Relaxed structures: R-3m Sb2Te3(0001) on P-3m1 Pd3P2S8(0001)

7 cells of Sb2Te3(0001) on 3 of Pd3P2S8(0001), with [5-4-10] along [1-100]; the film is strained by +4.9% and +4.9% in the plane and −7.5% along its normal. The learned potential PET-MAD placed the film on the substrate, for up to three pairs of terminations. DFT then relaxed up to 6 Å on each side of the interface, with the rest of the substrate held and the rest of the film rigid, and the same atoms of each slab alone.

The interface (18 P, 27 Pd, 72 S, 42 Sb and 63 Te atoms), relaxed in r2SCAN+rVV10:
222
Lattice="0 11.8874 0 -10.2948 -5.9437 0 0 0 67.2" pbc="T T F"
S -6.867 -3.965 7.423
S -3.435 1.979 7.423
S -0.004 7.923 7.423
P -6.863 -3.958 9.32
P -3.431 1.985 9.32
P 0 7.929 9.32
S -8.452 -4.874 10.388
S -6.861 -2.127 10.388
S -8.709 1.069 10.391
S -5.021 1.07 10.388
S -1.845 1.069 10.391
S -10.293 3.817 10.388
S -3.429 3.817 10.388
S -5.277 7.013 10.391
S -1.589 7.013 10.388
Pd -8.584 -2.967 11.742
Pd -5.146 -2.968 11.747
Pd -3.435 0 11.744
Pd -8.578 2.976 11.747
Pd -5.152 2.977 11.742
Pd -1.714 2.975 11.747
Pd -6.866 5.944 11.744
Pd -0.003 5.944 11.744
Pd -1.72 8.921 11.742
S -8.71 -1.062 13.095
S -5.019 -1.063 13.1
S -1.847 -1.062 13.095
S -6.862 2.13 13.095
S 0.001 2.13 13.095
S -8.451 4.881 13.1
S -5.279 4.881 13.095
S -1.588 4.881 13.1
S -3.431 8.074 13.095
P -3.432 -1.981 14.158
P -6.863 3.962 14.158
P 0 3.962 14.158
S -6.863 -3.962 14.682
S -3.432 1.981 14.682
S 0 7.925 14.682
S -3.432 -1.981 16.064
S -6.863 3.962 16.064
S 0 3.962 16.064
P -6.863 -3.962 16.588
P -3.432 1.981 16.588
P 0 7.925 16.588
S -8.449 -4.878 17.642
S -6.863 -2.131 17.642
S -8.709 1.065 17.642
S -5.018 1.065 17.642
S -1.845 1.065 17.642
S -3.432 3.813 17.642
S -5.277 7.009 17.642
S -1.586 7.009 17.642
S 0 9.756 17.642
Pd -8.579 -2.972 19.003
Pd -5.147 -2.972 19.003
Pd -3.432 0 19.003
Pd -8.579 2.972 19.003
Pd -5.147 2.972 19.003
Pd -1.716 2.972 19.003
Pd -6.863 5.944 19.003
Pd 0 5.944 19.003
Pd -1.716 8.915 19.003
S -8.709 -1.065 20.365
S -5.018 -1.065 20.365
S -1.845 -1.066 20.365
S -6.863 2.131 20.365
S 0 2.131 20.365
S -8.449 4.878 20.365
S -5.277 4.878 20.365
S -1.586 4.878 20.365
S -3.432 8.075 20.365
P -3.432 -1.981 21.419
P -6.863 3.962 21.419
P 0 3.962 21.419
S -6.863 -3.962 21.943
S -3.432 1.981 21.943
S 0 7.925 21.943
S -3.432 -1.981 23.325
S -6.863 3.962 23.325
S 0 3.962 23.325
P -6.863 -3.962 23.849
P -3.432 1.981 23.849
P 0 7.925 23.849
S -8.451 -4.877 24.921
S -6.871 -2.128 24.901
S -8.697 1.076 24.894
S -5.015 1.054 24.906
S -1.847 1.06 24.92
S -10.291 3.815 24.917
S -3.429 3.816 24.895
S -5.279 7 24.899
S -1.597 7.017 24.887
Pd -0.002 5.956 26.236
Pd -8.586 -2.959 26.269
Pd -3.436 -0.014 26.276
Pd -8.567 2.973 26.269
Pd -5.142 2.968 26.254
Pd -1.716 2.982 26.262
Pd -6.859 5.937 26.271
Pd -5.153 8.909 26.253
Pd -1.723 8.913 26.262
S -5.027 -1.082 27.625
S -8.708 -1.038 27.599
S -6.849 2.12 27.615
S -5.261 4.873 27.612
S -1.602 4.907 27.581
S -3.44 8.052 27.598
S -0.006 2.174 27.657
S -8.425 4.865 27.654
S -1.865 10.8 27.654
P -6.821 3.939 28.702
P -0.015 4.041 28.68
P -3.462 9.861 28.699
S -6.76 3.906 30.597
S -0.033 4.147 30.572
S -3.506 9.798 30.594
Te -7.033 0.304 33.584
Te -4.061 3.691 33.6
Te -8.542 4.574 33.646
Te -1.149 7.109 33.591
Te -5.58 7.931 33.6
Te -9.962 -3.158 33.695
Te -2.589 -0.498 33.651
Sb -5.092 -1.396 35.205
Sb -9.484 -0.526 35.217
Sb -6.531 2.843 35.202
Sb -3.597 6.249 35.194
Sb -0.669 9.651 35.233
Sb -2.133 2.003 35.257
Sb -8.004 7.08 35.256
Te -7.511 -2.222 37.111
Te -0.168 0.294 37.133
Te -4.607 1.149 37.11
Te -8.981 1.995 37.102
Te -1.629 4.58 37.12
Te -6.025 5.373 37.119
Te -3.129 8.793 37.112
Sb -9.973 -3.093 39.016
Sb -2.62 -0.546 39.016
Sb -7.032 0.303 39.016
Sb -4.091 3.699 39.016
Sb -8.503 4.548 39.016
Sb -1.149 7.096 39.016
Sb -5.561 7.945 39.016
Te -5.07 -1.393 40.61
Te -9.482 -0.544 40.61
Te -2.129 2.003 40.61
Te -6.541 2.852 40.61
Te -3.6 6.249 40.61
Te -8.012 7.098 40.61
Te -0.658 9.645 40.61
Te -7.518 -2.242 43.292
Te -0.165 0.305 43.292
Te -4.577 1.155 43.292
Te -8.989 2.004 43.292
Te -1.635 4.551 43.292
Te -6.047 5.4 43.292
Te -3.106 8.796 43.292
Sb -9.971 -3.093 44.888
Sb -2.617 -0.546 44.888
Sb -7.029 0.303 44.888
Sb -4.088 3.7 44.888
Sb -8.5 4.549 44.888
Sb -1.147 7.096 44.888
Sb -5.559 7.945 44.888
Te -5.069 -1.393 46.751
Te -9.48 -0.543 46.751
Te -2.127 2.004 46.751
Te -6.539 2.853 46.751
Te -3.598 6.249 46.751
Te -8.01 7.098 46.751
Te -0.656 9.646 46.751
Sb -7.522 -2.244 48.618
Sb -0.169 0.303 48.618
Sb -4.581 1.152 48.618
Sb -8.993 2.001 48.618
Sb -1.639 4.548 48.618
Sb -6.051 5.398 48.618
Sb -3.11 8.794 48.618
Te -9.973 -3.091 50.212
Te -2.619 -0.544 50.212
Te -7.031 0.305 50.212
Te -4.09 3.702 50.212
Te -8.502 4.551 50.212
Te -1.149 7.098 50.212
Te -5.561 7.947 50.212
Te -5.067 -1.393 52.895
Te -9.479 -0.544 52.895
Te -2.126 2.004 52.895
Te -6.537 2.853 52.895
Te -3.596 6.249 52.895
Te -8.008 7.098 52.895
Te -0.655 9.645 52.895
Sb -7.519 -2.244 54.49
Sb -0.166 0.303 54.49
Sb -4.578 1.152 54.49
Sb -8.99 2.001 54.49
Sb -1.637 4.549 54.49
Sb -6.049 5.398 54.49
Sb -3.107 8.794 54.49
Te -9.973 -3.09 56.363
Te -2.619 -0.542 56.363
Te -7.031 0.307 56.363
Te -4.09 3.703 56.363
Te -8.502 4.552 56.363
Te -1.149 7.1 56.363
Te -5.561 7.949 56.363
Sb -5.072 -1.395 58.258
Sb -9.484 -0.546 58.258
Sb -2.131 2.001 58.258
Sb -6.543 2.85 58.258
Sb -3.601 6.246 58.258
Sb -8.013 7.096 58.258
Sb -0.66 9.643 58.258
Te -7.52 -2.242 59.845
Te -0.166 0.305 59.845
Te -4.578 1.154 59.845
Te -8.99 2.003 59.845
Te -1.637 4.551 59.845
Te -6.049 5.4 59.845
Te -3.108 8.796 59.845

The strained slab of R-3m Sb2Te3(0001) alone (42 Sb and 63 Te atoms), relaxed in r2SCAN+rVV10:
105
Lattice="0 11.8874 0 -10.2948 -5.9437 0 0 0 40.32" pbc="T T F"
Te -9.974 -3.09 7.063
Te -2.62 -0.543 7.063
Te -7.032 0.306 7.063
Te -4.091 3.703 7.063
Te -8.503 4.552 7.063
Te -1.149 7.099 7.063
Te -5.562 7.948 7.063
Sb -5.071 -1.391 8.656
Sb -9.483 -0.542 8.656
Sb -2.13 2.006 8.656
Sb -6.542 2.855 8.656
Sb -3.6 6.251 8.656
Sb -8.012 7.1 8.656
Sb -0.659 9.648 8.656
Te -7.523 -2.237 10.553
Te -0.17 0.31 10.553
Te -4.582 1.159 10.553
Te -8.994 2.008 10.553
Te -1.64 4.555 10.553
Te -6.052 5.404 10.553
Te -3.111 8.801 10.553
Sb -9.978 -3.09 12.427
Sb -2.625 -0.543 12.427
Sb -7.037 0.306 12.427
Sb -4.096 3.703 12.427
Sb -8.508 4.552 12.427
Sb -1.154 7.099 12.427
Sb -5.566 7.948 12.427
Te -5.075 -1.39 14.022
Te -9.487 -0.54 14.022
Te -2.134 2.007 14.022
Te -6.546 2.856 14.022
Te -3.605 6.252 14.022
Te -8.017 7.101 14.022
Te -0.663 9.649 14.022
Te -7.523 -2.238 16.704
Te -0.17 0.309 16.704
Te -4.582 1.158 16.704
Te -8.994 2.007 16.704
Te -1.64 4.554 16.704
Te -6.052 5.403 16.704
Te -3.111 8.8 16.704
Sb -9.976 -3.09 18.3
Sb -2.622 -0.542 18.3
Sb -7.034 0.307 18.3
Sb -4.093 3.703 18.3
Sb -8.505 4.552 18.3
Sb -1.151 7.1 18.3
Sb -5.564 7.949 18.3
Te -5.074 -1.389 20.163
Te -9.486 -0.54 20.163
Te -2.132 2.007 20.163
Te -6.544 2.857 20.163
Te -3.603 6.253 20.163
Te -8.015 7.102 20.163
Te -0.661 9.649 20.163
Sb -7.527 -2.241 22.029
Sb -0.174 0.306 22.029
Sb -4.586 1.156 22.029
Sb -8.998 2.005 22.029
Sb -1.644 4.552 22.029
Sb -6.056 5.401 22.029
Sb -3.115 8.797 22.029
Te -9.978 -3.088 23.624
Te -2.624 -0.54 23.624
Te -7.036 0.309 23.624
Te -4.095 3.705 23.624
Te -8.507 4.554 23.624
Te -1.153 7.101 23.624
Te -5.566 7.95 23.624
Te -5.072 -1.389 26.306
Te -9.484 -0.54 26.306
Te -2.131 2.007 26.306
Te -6.543 2.856 26.306
Te -3.601 6.253 26.306
Te -8.013 7.102 26.306
Te -0.66 9.649 26.306
Sb -7.524 -2.241 27.902
Sb -0.171 0.307 27.902
Sb -4.583 1.156 27.902
Sb -8.995 2.005 27.902
Sb -1.642 4.552 27.902
Sb -6.054 5.401 27.902
Sb -3.112 8.798 27.902
Te -9.978 -3.086 29.774
Te -2.624 -0.539 29.774
Te -7.036 0.31 29.774
Te -4.095 3.707 29.774
Te -8.507 4.556 29.774
Te -1.153 7.103 29.774
Te -5.566 7.952 29.774
Sb -5.077 -1.392 31.67
Sb -9.489 -0.543 31.67
Sb -2.136 2.004 31.67
Sb -6.548 2.854 31.67
Sb -3.606 6.25 31.67
Sb -8.018 7.099 31.67
Sb -0.665 9.646 31.67
Te -7.525 -2.239 33.257
Te -0.171 0.309 33.257
Te -4.583 1.158 33.257
Te -8.995 2.007 33.257
Te -1.642 4.554 33.257
Te -6.054 5.403 33.257
Te -3.113 8.8 33.257
